Relaxed structures: P4/mbm Ta3B2(110) on Fm-3m CaO(100)

2 cells of Ta3B2(110) on 5 of CaO(100), with [001] along [011]; the film is strained by +3.3% and −2.9% in the plane and +0.0% along its normal. The learned potential PET-MAD placed the film on the substrate, for up to three pairs of terminations. DFT then relaxed up to 6 Å on each side of the interface, with the rest of the substrate held and the rest of the film rigid, and the same atoms of each slab alone.

The interface (24 B, 40 Ca, 40 O and 36 Ta atoms), relaxed in r2SCAN+rVV10:
140
Lattice="3.3892 0 0 0 16.9459 0 0 0 44.8" pbc="T T F"
Ca 1.695 1.692 7.04
Ca 1.695 5.081 7.04
Ca 1.695 8.47 7.04
Ca 1.695 11.859 7.04
Ca 1.695 15.248 7.04
O 3.389 3.386 7.071
O 3.389 6.775 7.071
O 3.389 10.165 7.071
O 3.389 13.554 7.071
O 3.389 16.943 7.071
Ca 0.001 -0.001 9.406
O 1.694 1.694 9.416
Ca 0.001 3.388 9.406
O 1.694 5.084 9.416
Ca 0.001 6.777 9.406
O 1.694 8.473 9.416
Ca 0.001 10.166 9.406
O 1.694 11.862 9.416
Ca 0.001 13.556 9.406
O 1.694 15.251 9.416
O 0 0 11.797
Ca 1.695 1.695 11.797
O 0 3.389 11.797
Ca 1.695 5.084 11.797
O 0 6.778 11.797
Ca 1.695 8.473 11.797
O 0 10.168 11.797
Ca 1.695 11.862 11.797
O 0 13.557 11.797
Ca 1.695 15.251 11.797
Ca 0 0 14.194
O 1.695 1.695 14.194
Ca 0 3.389 14.194
O 1.695 5.084 14.194
Ca 0 6.778 14.194
O 1.695 8.473 14.194
Ca 0 10.168 14.194
O 1.695 11.862 14.194
Ca 0 13.557 14.194
O 1.695 15.251 14.194
O 0 0 16.59
Ca 1.695 1.695 16.59
O 0 3.389 16.59
Ca 1.695 5.084 16.59
O 0 6.778 16.59
Ca 1.695 8.473 16.59
O 0 10.168 16.59
Ca 1.695 11.862 16.59
O 0 13.557 16.59
Ca 1.695 15.251 16.59
Ca 0 0 18.987
O 1.695 1.695 18.987
Ca 0 3.389 18.987
O 1.695 5.084 18.987
Ca 0 6.778 18.987
O 1.695 8.473 18.987
Ca 0 10.168 18.987
O 1.695 11.862 18.987
Ca 0 13.557 18.987
O 1.695 15.251 18.987
Ca 1.695 5.118 21.342
O 0 6.78 21.311
O 0 10.159 21.31
Ca 1.694 11.822 21.339
Ca 1.695 1.692 21.434
O 0 3.37 21.379
Ca 1.694 8.47 21.354
O 0 13.57 21.378
Ca 1.695 15.25 21.434
O 0 -0.001 21.494
Ca 0 3.621 23.724
O 1.695 5.159 23.686
Ca 0 6.831 23.702
O 1.695 8.469 23.736
Ca 0 10.106 23.701
O 1.694 11.777 23.679
Ca 0 13.309 23.72
O 1.695 1.761 23.946
O 1.695 15.176 23.934
Ca 0 16.944 24.021
Ta 1.695 14.762 25.939
Ta 1.695 2.17 25.959
B 0 6.913 26.129
Ta 1.695 8.466 26.13
B 0 10.02 26.13
B 0 3.657 26.317
Ta 1.695 5.332 26.271
Ta 1.695 11.603 26.281
B 0 13.276 26.325
B 0 0.825 26.637
B 0 16.093 26.63
B 0 4.62 27.726
B 0 12.295 27.734
Ta 1.695 16.922 28.034
Ta 0 6.808 28.439
Ta 0 10.098 28.438
Ta 0 2.267 28.508
Ta 0 14.631 28.502
Ta 1.695 4.42 29.315
Ta 1.695 12.475 29.328
B 0 16.921 29.838
B 0 8.452 30.045
Ta 1.695 1.512 30.746
Ta 1.694 15.385 30.746
B 0 3.339 30.761
B 0 5.194 30.842
Ta 1.694 6.976 30.832
Ta 1.695 9.924 30.835
B 0 11.705 30.848
B 0 13.559 30.762
B 0 8.45 31.756
B 0 16.923 31.756
Ta 1.695 4.212 32.357
Ta 1.695 12.685 32.357
Ta 0.001 2.092 32.995
Ta 0 6.333 32.994
Ta 0.001 10.565 32.995
Ta 0 14.806 32.994
Ta 1.694 8.45 33.599
Ta 1.694 16.923 33.599
B 3.388 4.213 34.229
B 3.388 12.685 34.229
B 3.388 0.908 35.19
Ta 1.694 2.706 35.173
Ta 1.694 5.72 35.169
B 3.387 7.516 35.191
B 3.388 9.381 35.19
Ta 1.694 11.179 35.173
Ta 1.694 14.193 35.169
B 3.387 15.989 35.191
B 3.387 4.214 36.117
B 3.387 12.687 36.117
Ta 1.693 8.45 36.594
Ta 1.693 16.923 36.594
Ta 3.388 2.081 37.44
Ta 3.388 6.352 37.441
Ta 3.388 10.554 37.44
Ta 3.388 14.825 37.441
Ta 1.693 4.219 37.797
Ta 1.693 12.692 37.797

The strained slab of P4/mbm Ta3B2(110) alone (24 B and 36 Ta atoms), relaxed in r2SCAN+rVV10:
60
Lattice="3.3892 0 0 0 16.9459 0 0 0 25.6" pbc="T T F"
B 0.003 4.148 6.743
B 0.003 12.621 6.743
Ta 1.697 2.703 7.447
Ta 1.697 5.594 7.447
Ta 1.697 11.176 7.447
Ta 1.697 14.067 7.447
B 0.003 0.772 7.629
B 0.003 7.525 7.629
B 0.003 9.245 7.629
B 0.003 15.998 7.629
B 0.003 4.148 8.501
B 0.003 12.621 8.501
Ta 1.697 8.385 8.949
Ta 1.697 16.858 8.949
Ta 0.003 2.044 9.628
Ta 0.003 6.253 9.628
Ta 0.003 10.517 9.628
Ta 0.003 14.726 9.628
Ta 1.697 4.148 10.273
Ta 1.697 12.621 10.273
B 0.003 8.385 10.903
B 0.003 16.858 10.903
Ta 1.697 1.409 11.814
B 0.003 3.227 11.824
B 0.003 5.069 11.824
Ta 1.697 6.887 11.814
Ta 1.697 9.882 11.814
B 0.003 11.7 11.824
B 0.003 13.542 11.824
Ta 1.697 15.36 11.814
B 0.002 8.386 12.766
B 0.002 16.859 12.766
Ta 1.697 4.148 13.368
Ta 1.697 12.621 13.368
Ta 0.003 2.028 14.006
Ta 0.002 6.269 14.005
Ta 0.003 10.501 14.006
Ta 0.002 14.742 14.005
Ta 1.696 8.385 14.61
Ta 1.696 16.858 14.61
B 0.001 4.148 15.239
B 0.001 12.621 15.239
B 0.001 0.843 16.2
Ta 1.697 2.642 16.183
Ta 1.696 5.656 16.18
B 0 7.451 16.201
B 0.001 9.316 16.2
Ta 1.697 11.115 16.183
Ta 1.696 14.129 16.18
B 0 15.924 16.201
B 0 4.149 17.128
B 0 12.622 17.128
Ta 1.696 8.386 17.605
Ta 1.696 16.858 17.605
Ta 0.001 2.017 18.451
Ta 0.001 6.288 18.451
Ta 0.001 10.49 18.451
Ta 0.001 14.761 18.451
Ta 1.696 4.154 18.808
Ta 1.696 12.627 18.808

The interface (24 B, 40 Ca, 40 O and 36 Ta atoms), relaxed in r2SCAN+rVV10:
140
Lattice="3.3892 0 0 0 16.9459 0 0 0 46.08" pbc="T T F"
Ca 1.695 1.692 7.051
O 3.389 3.386 7.082
Ca 1.695 5.081 7.051
O 3.389 6.775 7.082
Ca 1.695 8.47 7.051
O 3.389 10.165 7.082
Ca 1.695 11.859 7.051
O 3.389 13.554 7.082
Ca 1.695 15.248 7.051
O 3.389 16.943 7.082
Ca 0.001 -0.001 9.417
O 1.694 1.694 9.427
Ca 0.001 3.388 9.417
O 1.694 5.084 9.427
Ca 0.001 6.777 9.417
O 1.694 8.473 9.427
Ca 0.001 10.166 9.417
O 1.694 11.862 9.427
Ca 0.001 13.556 9.417
O 1.694 15.251 9.427
O 0 0 11.809
Ca 1.695 1.695 11.809
O 0 3.389 11.809
Ca 1.695 5.084 11.809
O 0 6.778 11.809
Ca 1.695 8.473 11.809
O 0 10.168 11.809
Ca 1.695 11.862 11.809
O 0 13.557 11.809
Ca 1.695 15.251 11.809
Ca 0 0 14.205
O 1.695 1.695 14.205
Ca 0 3.389 14.205
O 1.695 5.084 14.205
Ca 0 6.778 14.205
O 1.695 8.473 14.205
Ca 0 10.168 14.205
O 1.695 11.862 14.205
Ca 0 13.557 14.205
O 1.695 15.251 14.205
O 0 0 16.602
Ca 1.695 1.695 16.602
O 0 3.389 16.602
Ca 1.695 5.084 16.602
O 0 6.778 16.602
Ca 1.695 8.473 16.602
O 0 10.168 16.602
Ca 1.695 11.862 16.602
O 0 13.557 16.602
Ca 1.695 15.251 16.602
Ca 0 0 18.998
O 1.695 1.695 18.998
Ca 0 3.389 18.998
O 1.695 5.084 18.998
Ca 0 6.778 18.998
O 1.695 8.473 18.998
Ca 0 10.168 18.998
O 1.695 11.862 18.998
Ca 0 13.557 18.998
O 1.695 15.251 18.998
Ca 1.698 8.509 21.338
O 0.003 10.155 21.314
Ca 1.697 11.811 21.299
Ca 1.697 1.634 21.442
Ca 1.698 5.1 21.41
O 0.004 6.753 21.407
O 0.003 13.602 21.37
Ca 1.698 15.268 21.399
O 0.003 16.892 21.442
O 0.003 3.417 21.475
O 1.699 11.772 23.507
O 1.701 8.534 23.602
O 1.699 1.603 23.717
Ca 0.009 7.031 23.749
Ca 0.007 13.301 23.658
Ca 0.006 3.282 23.84
Ca 0.003 10.165 23.804
O 1.707 5.283 23.974
Ca 0.005 0.072 24.207
O 1.706 15.108 24.207
Ta 1.715 5.387 25.981
Ta 1.716 14.409 26.115
Ta 0.027 12.283 26.935
Ta 0.026 3.546 27.027
B 1.721 7.762 27.483
B 1.723 16.261 27.553
Ta 0.026 6.322 28.247
Ta 0.028 9.304 28.193
Ta 0.028 0.834 28.298
B 1.721 4.514 28.324
B 1.722 11.251 28.272
B 1.723 13.076 28.319
B 1.721 2.692 28.429
Ta 0.027 14.839 28.375
B 1.722 7.845 29.267
B 1.722 16.349 29.334
Ta 0.027 3.624 29.926
Ta 0.028 12.1 29.887
Ta 1.722 9.982 30.421
Ta 1.722 1.508 30.501
Ta 1.722 5.75 30.484
Ta 1.722 14.218 30.523
Ta 0.028 7.873 31.102
Ta 0.028 16.347 31.151
B 1.723 12.086 31.739
B 1.723 3.632 31.756
B 1.723 0.315 32.682
Ta 0.028 2.132 32.683
Ta 0.028 5.134 32.682
B 1.721 6.949 32.681
B 1.723 8.787 32.682
Ta 0.028 10.605 32.683
Ta 0.028 13.607 32.682
B 1.721 15.422 32.681
B 1.722 3.633 33.625
B 1.722 12.106 33.625
Ta 0.027 7.88 34.222
Ta 0.027 16.353 34.222
Ta 1.722 5.742 34.842
Ta 1.722 14.215 34.842
Ta 1.723 1.519 34.897
Ta 1.723 9.992 34.897
Ta 0.027 3.632 35.487
Ta 0.027 12.105 35.487
B 1.72 7.891 36.037
B 1.72 16.364 36.037
B 1.719 2.709 37.029
B 1.72 4.552 37.048
Ta 0.028 6.331 36.997
B 1.719 11.182 37.029
B 1.72 13.025 37.048
Ta 0.028 14.804 36.997
Ta 0.027 0.833 37.101
Ta 0.027 9.306 37.101
B 1.721 7.77 37.791
B 1.721 16.243 37.791
Ta 0.025 3.69 38.426
Ta 0.025 12.163 38.426
Ta 1.723 5.819 39.106
Ta 1.723 14.292 39.106

The strained slab of P4/mbm Ta3B2(110) alone (24 B and 36 Ta atoms), relaxed in r2SCAN+rVV10:
60
Lattice="3.3892 0 0 0 16.9459 0 0 0 25.92" pbc="T T F"
Ta 1.734 5.744 6.484
Ta 1.734 14.217 6.484
Ta 0.039 3.696 7.175
Ta 0.039 12.169 7.175
B 1.733 7.74 7.858
B 1.733 16.213 7.858
Ta 0.038 0.793 8.543
Ta 0.038 9.266 8.543
B 1.733 2.709 8.552
B 1.733 4.532 8.575
Ta 0.039 6.31 8.627
B 1.733 11.182 8.552
B 1.733 13.005 8.575
Ta 0.039 14.783 8.627
B 1.733 7.844 9.619
B 1.733 16.317 9.619
Ta 0.039 3.603 10.155
Ta 0.039 12.076 10.155
Ta 1.733 1.498 10.727
Ta 1.733 9.971 10.727
Ta 1.733 5.716 10.791
Ta 1.733 14.189 10.791
Ta 0.038 7.858 11.426
Ta 0.038 16.331 11.426
B 1.733 3.598 12.018
B 1.733 12.071 12.018
B 1.734 0.293 12.958
Ta 0.039 2.11 12.959
Ta 0.038 5.112 12.958
B 1.732 6.927 12.957
B 1.734 8.765 12.958
Ta 0.039 10.583 12.959
Ta 0.038 13.585 12.958
B 1.732 15.4 12.957
B 1.733 3.611 13.901
B 1.733 12.084 13.901
Ta 0.038 7.858 14.498
Ta 0.038 16.331 14.498
Ta 1.733 5.721 15.117
Ta 1.733 14.193 15.117
Ta 1.734 1.497 15.172
Ta 1.734 9.97 15.172
Ta 0.038 3.61 15.763
Ta 0.038 12.083 15.763
B 1.731 7.869 16.313
B 1.731 16.342 16.313
B 1.73 2.687 17.305
B 1.731 4.53 17.324
Ta 0.038 6.309 17.273
B 1.73 11.16 17.305
B 1.731 13.003 17.324
Ta 0.038 14.782 17.273
Ta 0.037 0.81 17.377
Ta 0.037 9.284 17.377
B 1.732 7.748 18.067
B 1.732 16.221 18.067
Ta 0.035 3.668 18.702
Ta 0.035 12.141 18.702
Ta 1.733 5.797 19.383
Ta 1.733 14.27 19.383

The interface (24 B, 40 Ca, 40 O and 36 Ta atoms), relaxed in r2SCAN+rVV10:
140
Lattice="3.3892 0 0 0 16.9459 0 0 0 44.8" pbc="T T F"
Ca 1.695 1.692 6.732
Ca 1.695 5.081 6.732
Ca 1.695 8.47 6.732
Ca 1.695 11.859 6.732
Ca 1.695 15.248 6.732
O 3.389 3.386 6.763
O 3.389 6.775 6.763
O 3.389 10.165 6.763
O 3.389 13.554 6.763
O 3.389 16.943 6.763
Ca 0.001 -0.001 9.098
O 1.694 1.694 9.108
Ca 0.001 3.388 9.098
O 1.694 5.084 9.108
Ca 0.001 6.777 9.098
O 1.694 8.473 9.108
Ca 0.001 10.166 9.098
O 1.694 11.862 9.108
Ca 0.001 13.556 9.098
O 1.694 15.251 9.108
O 0 0 11.489
Ca 1.695 1.695 11.489
O 0 3.389 11.489
Ca 1.695 5.084 11.489
O 0 6.778 11.489
Ca 1.695 8.473 11.489
O 0 10.168 11.489
Ca 1.695 11.862 11.489
O 0 13.557 11.489
Ca 1.695 15.251 11.489
Ca 0 0 13.886
O 1.695 1.695 13.886
Ca 0 3.389 13.886
O 1.695 5.084 13.886
Ca 0 6.778 13.886
O 1.695 8.473 13.886
Ca 0 10.168 13.886
O 1.695 11.862 13.886
Ca 0 13.557 13.886
O 1.695 15.251 13.886
O 0 0 16.282
Ca 1.695 1.695 16.282
O 0 3.389 16.282
Ca 1.695 5.084 16.282
O 0 6.778 16.282
Ca 1.695 8.473 16.282
O 0 10.168 16.282
Ca 1.695 11.862 16.282
O 0 13.557 16.282
Ca 1.695 15.251 16.282
Ca 0 0 18.679
O 1.695 1.695 18.679
Ca 0 3.389 18.679
O 1.695 5.084 18.679
Ca 0 6.778 18.679
O 1.695 8.473 18.679
Ca 0 10.168 18.679
O 1.695 11.862 18.679
Ca 0 13.557 18.679
O 1.695 15.251 18.679
O 3.35 0.046 21.043
Ca 1.72 5.122 21.024
Ca 1.719 8.434 21.024
O 3.35 13.51 21.043
Ca 1.626 1.649 21.073
O 3.369 3.478 21.08
O 0.051 6.778 21.058
O 3.369 10.078 21.08
Ca 1.626 11.907 21.073
Ca 1.68 15.251 21.05
O 1.683 15.251 23.248
O 1.422 1.808 23.424
Ca 3.125 3.218 23.412
Ca 3.124 10.338 23.412
O 1.422 11.748 23.423
Ca 0.016 13.66 23.571
Ca 0.015 16.842 23.571
O 2.529 5.185 24.234
Ca 0.837 6.777 24.158
O 2.53 8.37 24.234
Ta 1.096 2.375 26.021
Ta 1.096 11.178 26.022
Ta 2.671 4.718 26.236
Ta 2.671 8.835 26.236
Ta 2.745 0.388 26.63
Ta 2.745 13.165 26.63
Ta 0.985 6.776 27.346
Ta 1.029 15.249 27.383
B 2.743 2.559 27.749
B 2.742 10.994 27.75
Ta 1.021 4.031 28.7
B 2.7 5.832 28.696
B 2.7 7.721 28.696
Ta 1.021 9.521 28.7
Ta 1.037 1.034 28.786
Ta 1.037 12.519 28.787
B 2.726 14.324 28.811
B 2.726 16.174 28.811
B 2.722 2.573 29.67
B 2.722 10.98 29.671
Ta 1.016 6.776 30.314
Ta 1.028 15.249 30.355
Ta 2.721 0.432 30.949
Ta 2.715 4.664 30.904
Ta 2.714 8.889 30.903
Ta 2.721 13.121 30.95
Ta 1.023 2.54 31.574
Ta 1.023 11.013 31.574
B 2.718 6.777 32.177
B 2.718 15.249 32.177
B 2.716 1.62 33.117
B 2.718 3.458 33.118
Ta 1.023 5.276 33.119
Ta 1.023 8.278 33.117
B 2.716 10.093 33.117
B 2.718 11.931 33.118
Ta 1.023 13.749 33.119
Ta 1.023 16.751 33.117
B 2.717 6.777 34.047
B 2.717 15.25 34.047
Ta 1.023 2.54 34.662
Ta 1.023 11.013 34.662
Ta 2.718 0.433 35.306
Ta 2.718 4.646 35.307
Ta 2.718 8.906 35.306
Ta 2.718 13.118 35.307
Ta 1.023 6.776 35.978
Ta 1.023 15.249 35.978
B 2.716 2.538 36.436
B 2.716 11.011 36.436
B 2.718 5.894 37.318
B 2.717 7.661 37.318
B 2.718 14.367 37.318
B 2.717 16.134 37.318
Ta 1.024 1.064 37.515
Ta 1.021 4.014 37.516
Ta 1.024 9.537 37.515
Ta 1.021 12.486 37.516
B 2.72 2.539 38.157
B 2.72 11.012 38.157

The strained slab of P4/mbm Ta3B2(110) alone (24 B and 36 Ta atoms), relaxed in r2SCAN+rVV10:
60
Lattice="3.3892 0 0 0 16.9459 0 0 0 25.6" pbc="T T F"
Ta 0.924 2.538 6.796
Ta 0.924 11.011 6.797
Ta 2.618 0.428 7.138
Ta 2.618 4.647 7.138
Ta 2.618 8.901 7.138
Ta 2.618 13.12 7.137
Ta 0.924 6.774 7.974
Ta 0.924 15.247 7.974
B 2.618 2.538 8.467
B 2.618 11.011 8.467
Ta 0.924 1.033 9.408
Ta 0.924 4.042 9.408
B 2.618 5.834 9.378
B 2.618 7.713 9.378
Ta 0.924 9.506 9.408
Ta 0.924 12.515 9.408
B 2.618 14.307 9.378
B 2.618 16.186 9.378
B 2.618 2.538 10.356
B 2.618 11.01 10.356
Ta 0.924 6.774 10.972
Ta 0.924 15.247 10.972
Ta 2.618 0.412 11.585
Ta 2.618 4.663 11.586
Ta 2.618 8.885 11.585
Ta 2.618 13.136 11.586
Ta 0.924 2.537 12.228
Ta 0.924 11.01 12.228
B 2.618 6.774 12.831
B 2.618 15.247 12.831
B 2.617 1.618 13.772
B 2.619 3.456 13.772
Ta 0.924 5.273 13.773
Ta 0.924 8.275 13.772
B 2.617 10.091 13.772
B 2.619 11.929 13.772
Ta 0.924 13.746 13.773
Ta 0.924 16.748 13.772
B 2.618 6.775 14.701
B 2.618 15.248 14.701
Ta 0.924 2.537 15.316
Ta 0.924 11.01 15.316
Ta 2.619 0.431 15.961
Ta 2.619 4.643 15.961
Ta 2.619 8.904 15.961
Ta 2.619 13.116 15.961
Ta 0.924 6.773 16.632
Ta 0.924 15.246 16.632
B 2.617 2.536 17.09
B 2.617 11.009 17.09
B 2.619 5.892 17.972
B 2.618 7.658 17.972
B 2.619 14.365 17.972
B 2.618 16.131 17.972
Ta 0.925 1.061 18.169
Ta 0.922 4.011 18.171
Ta 0.925 9.534 18.169
Ta 0.922 12.484 18.171
B 2.621 2.537 18.811
B 2.621 11.01 18.811
